Relaxed surfaces of TiSe2 (P-3m1)

Miller indices refer to the conventional cell with roughly a = 3.5 Å, c = 6.1 Å. A slab's termination, or an adsorbate's site, needn't be the most stable one. Unless it was free, the lattice is the bulk crystal's, which may come from another functional.

A (0001) slab with O2H added as an adsorbate (HO2Se12Ti6), relaxed in RPBE with the first 9 atoms held:
21
Lattice="0 6.1372 0 -5.315 3.0686 0 0 0 23.8737" pbc="T T F"
Se -1.772 1.023 4.967
Se -3.543 4.091 4.967
Se 0 4.091 4.967
Ti 0 0 6.534
Ti -1.772 3.069 6.534
Ti -3.543 6.137 6.534
Se -3.543 2.046 8.1
Se 0 2.046 8.1
Se -1.772 5.114 8.1
Se -2.382 1.45 13.257
Se -4.159 4.519 13.257
Se -0.613 4.507 13.259
Ti -0.612 0.39 14.824
Ti -2.417 3.515 14.823
Ti -4.121 6.584 14.816
Se -0.615 2.457 16.312
Se -4.156 2.472 16.399
Se -2.386 5.546 16.397
O -0.663 2.11 18.458
O -0.771 3.278 19.227
H -1.742 3.381 19.335
